Relaxed structures from a DFT study of a free-standing (101) film of 8 cation layers cut from polar orthorhombic (Pca21) HfO2; polar axis c, with 3 NH3 taken up on each face per 36 Å² cell

They can include metastable forms, forms that only their symmetry keeps from distorting, and reference structures, such as a clean host or a free molecule. Many lattices were held, and may come from another functional. Learned potentials proposed many of the starting structures, and made any amorphous part.

A film (18 H, 16 Hf, 6 N and 32 O atoms), relaxed in r2SCAN+rVV10:
72
Lattice="5.0147 0 0 0 7.2581 0 0 0 34.6" pbc="T T F"
H 2.724 1.255 7.021
H 3.79 2.471 7.101
N 2.858 2.191 7.389
H 1.606 3.692 7.773
H 0.727 1.112 7.908
H 0.113 4.346 8.129
H 1.437 5.317 8.145
H 2.887 2.093 8.409
N 1.103 4.378 8.351
H 4.736 7.152 8.356
N 0.496 0.476 8.661
H 4.737 2.147 9.519
O 4.58 2.903 10.122
O 2.535 5.687 10.382
O 2.197 2.064 10.453
Hf 1.381 0.124 10.564
Hf 1.223 4.053 10.673
O 0.09 5.79 10.818
Hf 3.642 2.129 12
O 0.259 0.937 12.065
O 2.696 0.183 12.248
O 2.522 3.926 12.223
Hf 3.705 5.611 12.275
O 0.003 3.798 12.51
O 2.736 2.078 13.878
O 4.775 6.329 13.869
Hf 1.358 0.32 13.951
O 2.374 5.576 14.059
Hf 1.395 3.695 14.169
O 0.31 1.971 14.649
O 2.39 0.241 15.708
O 0.315 4.486 15.71
Hf 3.711 5.703 15.735
O 2.701 3.667 15.867
Hf 3.741 1.833 15.992
O 4.799 0.056 16.467
O 2.688 5.615 17.494
O 4.772 2.615 17.569
Hf 1.39 3.819 17.586
O 2.395 1.785 17.707
Hf 1.359 7.216 17.825
O 0.315 5.43 18.351
O 2.452 3.736 19.303
O 0.327 0.733 19.42
Hf 3.698 1.953 19.431
O 2.709 7.144 19.517
Hf 3.75 5.317 19.665
O 4.785 3.539 20.241
Hf 1.399 0.024 21.222
O 2.618 1.804 21.153
O 2.306 5.294 21.343
O 4.693 6.15 21.291
Hf 1.295 3.452 21.684
O 0.302 1.609 22.134
Hf 3.643 5.356 23.049
O 2.394 7.224 23.049
O 2.855 3.4 23.076
O 0.314 4.311 23.167
Hf 3.686 1.534 23.277
O 4.688 6.947 24.046
H 0.641 6.964 23.976
H 1.58 4.894 24.669
N 2.51 5.126 25.043
N 3.992 2.141 25.254
H 4.34 3.084 25.389
H 2.788 4.291 25.554
H 2.42 5.922 25.691
H 4.476 1.552 25.919
H 0.876 0.235 26.126
H 2.262 1.113 26.224
N 1.773 0.297 26.599
H 1.582 0.474 27.579

A film (18 H, 16 Hf, 6 N and 32 O atoms), relaxed in r2SCAN+rVV10:
72
Lattice="5.0147 0 0 0 7.2581 0 0 0 36" pbc="T T F"
H 4.645 2.35 7.022
N 4.683 2.837 7.91
H 3.89 3.47 7.928
H 4.528 2.137 8.637
H 1.27 3.572 9.076
H 1.16 1.03 9.293
H 2.071 4.97 9.53
H 0.021 7.128 9.526
N 1.845 4.017 9.796
H 2.723 3.514 9.932
N 0.576 0.582 9.992
H 4.725 2.204 10.845
O 4.553 2.968 11.435
O 2.508 5.726 11.767
Hf 1.353 0.145 11.947
O 2.168 2.077 11.902
Hf 1.216 4.072 12.043
O 0.06 5.793 12.158
O 0.193 0.923 13.424
Hf 3.615 2.162 13.39
O 2.65 0.196 13.649
O 2.495 3.973 13.603
Hf 3.691 5.648 13.644
O 4.992 3.808 13.883
O 4.767 6.33 15.247
Hf 1.332 0.339 15.339
O 2.698 2.109 15.251
Hf 1.365 3.727 15.544
O 2.36 5.595 15.454
O 0.274 1.992 16.012
O 2.374 0.269 17.086
O 0.285 4.497 17.095
Hf 3.688 5.721 17.116
O 2.672 3.683 17.251
Hf 3.72 1.859 17.372
O 4.785 0.076 17.836
O 2.661 5.637 18.873
O 4.753 2.628 18.952
Hf 1.367 3.838 18.967
O 2.374 1.804 19.092
Hf 1.334 7.238 19.206
O 0.289 5.45 19.729
O 2.431 3.758 20.684
O 0.301 0.748 20.803
Hf 3.675 1.972 20.814
O 2.684 7.162 20.9
Hf 3.728 5.337 21.047
O 4.764 3.558 21.621
O 2.594 1.824 22.535
Hf 1.376 0.042 22.605
O 2.283 5.312 22.726
O 4.671 6.167 22.675
Hf 1.271 3.47 23.068
O 0.277 1.627 23.516
Hf 3.619 5.373 24.432
O 2.371 7.243 24.432
O 2.83 3.417 24.461
O 0.289 4.328 24.552
Hf 3.663 1.552 24.661
H 0.617 6.981 25.362
O 4.664 6.964 25.431
H 1.558 4.912 26.056
N 2.49 5.142 26.427
N 3.974 2.157 26.639
H 4.322 3.099 26.777
H 2.768 4.305 26.935
H 2.403 5.935 27.079
H 4.461 1.564 27.299
H 0.865 0.248 27.53
H 2.253 1.122 27.62
N 1.765 0.306 27.997
H 1.58 0.483 28.978

A film (18 H, 16 Hf, 6 N and 32 O atoms), relaxed in r2SCAN+rVV10:
72
Lattice="5.0147 0 0 0 7.2581 0 0 0 35.9" pbc="T T F"
H 4.623 2.34 6.977
N 4.661 2.83 7.864
H 3.873 3.468 7.878
H 4.499 2.133 8.592
H 1.252 3.555 9.036
H 1.121 1.019 9.255
H 2.043 4.958 9.492
H 4.995 7.118 9.488
N 1.821 4.004 9.759
H 2.701 3.506 9.9
N 0.537 0.571 9.954
H 4.689 2.192 10.805
O 4.516 2.956 11.393
O 2.47 5.715 11.728
Hf 1.315 0.133 11.908
O 2.13 2.065 11.863
Hf 1.178 4.06 12.002
O 0.022 5.781 12.119
O 0.155 0.912 13.386
Hf 3.577 2.151 13.351
O 2.612 0.184 13.61
O 2.457 3.962 13.564
Hf 3.653 5.636 13.605
O 4.953 3.796 13.843
O 2.662 2.099 15.211
O 4.73 6.317 15.207
Hf 1.295 0.328 15.3
O 2.323 5.583 15.415
Hf 1.327 3.716 15.505
O 0.237 1.98 15.973
O 2.337 0.259 17.046
O 0.247 4.485 17.056
Hf 3.651 5.71 17.077
O 2.634 3.671 17.212
Hf 3.683 1.848 17.333
O 4.748 0.064 17.796
O 2.623 5.627 18.833
O 4.716 2.616 18.913
Hf 1.329 3.827 18.928
O 2.337 1.793 19.053
Hf 1.296 7.228 19.167
O 0.251 5.44 19.69
O 2.395 3.747 20.643
O 0.264 0.737 20.763
Hf 3.637 1.961 20.775
O 2.647 7.151 20.861
Hf 3.69 5.327 21.009
O 4.727 3.547 21.581
O 2.556 1.814 22.496
Hf 1.338 0.032 22.565
O 4.633 6.157 22.637
O 2.244 5.301 22.687
Hf 1.232 3.46 23.029
O 0.239 1.617 23.477
O 2.792 3.407 24.421
Hf 3.58 5.363 24.393
O 2.332 7.233 24.393
O 0.25 4.317 24.513
Hf 3.624 1.542 24.621
H 0.578 6.971 25.321
O 4.625 6.954 25.391
H 1.517 4.902 26.015
N 2.448 5.133 26.387
N 3.931 2.148 26.599
H 4.28 3.09 26.735
H 2.726 4.298 26.898
H 2.359 5.929 27.036
H 4.417 1.557 27.262
H 0.821 0.246 27.471
H 2.21 1.119 27.569
N 1.719 0.303 27.943
H 1.531 0.479 28.923

A film (18 H, 16 Hf, 6 N and 32 O atoms), relaxed in r2SCAN+rVV10:
72
Lattice="5.0147 0 0 0 7.2581 0 0 0 34.8" pbc="T T F"
H 3.134 1.942 6.996
H 1.108 0.482 7.906
N 3.438 2.158 7.939
H 0.529 3.826 8.142
H 4.224 1.535 8.165
H 2.174 3.92 8.291
H 1.258 5.288 8.495
H 4.914 6.832 8.543
H 2.695 1.88 8.583
N 1.288 4.274 8.65
N 0.696 0.161 8.773
H 4.024 2.954 9.651
O 4.505 2.995 10.482
O 2.166 2.072 10.72
O 2.501 5.668 10.695
Hf 1.355 0.132 10.824
Hf 1.19 4.068 10.979
O 0.061 5.819 11.124
O 0.241 0.973 12.328
Hf 3.602 2.126 12.293
O 2.662 0.184 12.509
O 2.471 3.911 12.535
Hf 3.666 5.596 12.574
O 4.975 3.811 12.833
Hf 1.326 0.322 14.225
O 2.705 2.065 14.173
O 4.72 6.364 14.159
O 2.328 5.582 14.342
Hf 1.358 3.688 14.469
O 0.277 1.966 14.946
O 2.337 0.237 15.997
O 0.276 4.5 15.997
Hf 3.665 5.709 16.026
O 2.664 3.67 16.157
Hf 3.698 1.828 16.285
O 4.744 0.057 16.776
O 2.649 5.617 17.789
O 4.728 2.62 17.859
Hf 1.347 3.821 17.876
O 2.354 1.785 17.993
Hf 1.316 7.218 18.116
O 0.279 5.432 18.649
O 2.414 3.729 19.585
O 0.29 0.744 19.712
Hf 3.654 1.956 19.725
O 2.669 7.152 19.81
Hf 3.702 5.314 19.953
O 4.741 3.541 20.537
Hf 1.351 0.025 21.508
O 2.593 1.807 21.467
O 2.266 5.285 21.621
O 4.651 6.152 21.578
Hf 1.242 3.454 21.994
O 0.271 1.612 22.447
Hf 3.607 5.362 23.331
O 2.348 7.199 23.322
O 2.797 3.413 23.402
O 0.27 4.318 23.461
Hf 3.607 1.53 23.558
H 0.617 6.972 24.203
O 4.666 6.976 24.311
H 1.924 4.536 25.304
N 2.716 5.164 25.448
N 3.585 1.925 25.601
H 3.214 2.756 26.035
H 3.401 4.672 26.014
H 2.379 5.972 25.998
H 4.104 1.401 26.293
H 0.489 7.213 26.326
H 1.863 0.848 26.429
N 1.347 0.075 26.858
H 1.103 0.342 27.804

A film (18 H, 16 Hf, 6 N and 32 O atoms), relaxed in r2SCAN+rVV10:
72
Lattice="5.0147 0 0 0 7.2581 0 0 0 36.2" pbc="T T F"
H 4.64 2.353 7.017
N 4.683 2.837 7.906
H 3.888 3.467 7.932
H 4.534 2.134 8.631
H 1.268 3.573 9.069
H 1.164 1.03 9.289
H 2.076 4.967 9.526
H 0.025 7.127 9.518
N 1.844 4.015 9.791
H 2.719 3.507 9.927
N 0.577 0.582 9.986
H 4.724 2.204 10.839
O 4.551 2.967 11.43
O 2.505 5.726 11.762
Hf 1.351 0.146 11.941
O 2.166 2.077 11.896
Hf 1.213 4.073 12.037
O 0.058 5.794 12.153
O 0.191 0.925 13.419
Hf 3.612 2.162 13.384
O 2.648 0.197 13.643
O 2.492 3.973 13.598
Hf 3.688 5.648 13.638
O 4.988 3.809 13.877
O 2.695 2.11 15.245
O 4.762 6.331 15.241
Hf 1.328 0.34 15.332
O 2.355 5.596 15.446
Hf 1.361 3.728 15.538
O 0.271 1.993 16.006
O 2.37 0.27 17.079
O 0.281 4.499 17.089
Hf 3.683 5.723 17.11
O 2.669 3.685 17.243
Hf 3.715 1.86 17.363
O 4.78 0.077 17.83
O 4.749 2.627 18.942
O 2.655 5.638 18.866
Hf 1.362 3.841 18.961
O 2.368 1.807 19.082
Hf 1.329 7.239 19.199
O 0.284 5.454 19.726
O 2.427 3.759 20.676
O 0.304 0.751 20.799
Hf 3.672 1.97 20.799
O 2.692 7.168 20.889
Hf 3.725 5.339 21.05
O 4.758 3.556 21.602
O 2.601 1.828 22.528
Hf 1.385 0.042 22.599
O 2.275 5.317 22.707
O 4.676 6.167 22.691
Hf 1.267 3.471 23.04
O 0.28 1.613 23.521
O 2.801 3.435 24.43
Hf 3.627 5.365 24.427
O 2.414 7.252 24.391
O 0.269 4.28 24.53
Hf 3.653 1.581 24.644
H 0.696 6.977 25.565
N 4.693 6.999 25.593
H 1.62 4.784 26.128
N 2.562 5.033 26.45
O 3.65 2.198 26.604
H 4.41 6.888 26.564
H 2.96 4.161 26.815
H 4.366 1.847 27.139
H 2.489 5.747 27.18
H 2.384 1.03 27.652
H 1.023 0.18 27.998
N 2.013 0.254 28.209
H 2.08 0.527 29.183

A film (18 H, 16 Hf, 6 N and 32 O atoms), relaxed in r2SCAN+rVV10:
72
Lattice="5.0147 0 0 0 7.2581 0 0 0 33.1" pbc="T T F"
H 3.465 5.846 7.023
H 1.782 0.3 7.843
N 4.021 5.463 7.782
H 4.827 6.081 7.885
H 0.265 0.876 7.954
H 0.731 4.068 7.993
H 2.39 3.975 8.111
H 1.459 2.618 8.418
N 1.1 0.674 8.495
N 1.51 3.651 8.51
H 3.505 5.609 8.659
H 4.134 2.599 9.531
O 4.361 3.133 10.294
O 2.463 5.825 10.32
Hf 1.207 0.208 10.596
O 0.029 5.749 10.587
Hf 1.245 4.131 10.733
O 1.953 2.134 11.015
O 4.455 0.665 11.557
Hf 3.709 5.906 12.087
Hf 3.65 2.378 12.256
O 2.46 4.255 12.436
O 4.961 4.011 12.485
O 2.022 7.108 12.503
O 2.418 2.118 13.907
O 4.471 6.428 13.924
O 4.917 1.938 14.117
Hf 1.191 3.798 14.183
Hf 1.193 0.286 14.291
O 1.94 5.602 14.762
O 4.479 4.106 15.35
Hf 3.693 2.16 15.832
O 2.481 0.456 15.926
Hf 3.702 5.883 15.866
O 1.978 3.318 16.065
O 4.971 0.27 16.214
O 2.504 5.575 17.547
O 4.598 2.61 17.584
Hf 1.327 0.018 17.779
Hf 1.257 3.77 17.917
O 0.013 5.5 17.937
O 2.185 1.848 18.079
O 0.164 0.549 19.394
Hf 3.698 1.971 19.445
O 2.58 3.843 19.464
O 2.633 7.163 19.547
Hf 3.778 5.471 19.619
O 0.031 3.622 19.946
Hf 1.391 0.087 21.239
O 2.607 1.861 21.184
O 4.712 6.145 21.32
O 2.304 5.377 21.352
Hf 1.342 3.519 21.613
O 0.221 1.682 22.044
O 2.436 0.004 23.007
Hf 3.645 5.435 23.019
O 2.831 3.496 23.084
O 0.321 4.358 23.105
Hf 3.673 1.64 23.357
H 0.709 7.03 24.071
N 4.714 7.011 24.212
H 0.088 3.309 24.408
O 4.724 2.554 24.917
H 1.797 4.685 24.941
H 1.313 1.857 25.224
N 2.749 4.972 25.174
H 4.577 7.005 25.219
N 2.276 1.463 25.313
H 3.278 4.122 25.398
H 2.159 0.485 25.555
H 2.732 5.576 25.988
H 2.762 1.921 26.077
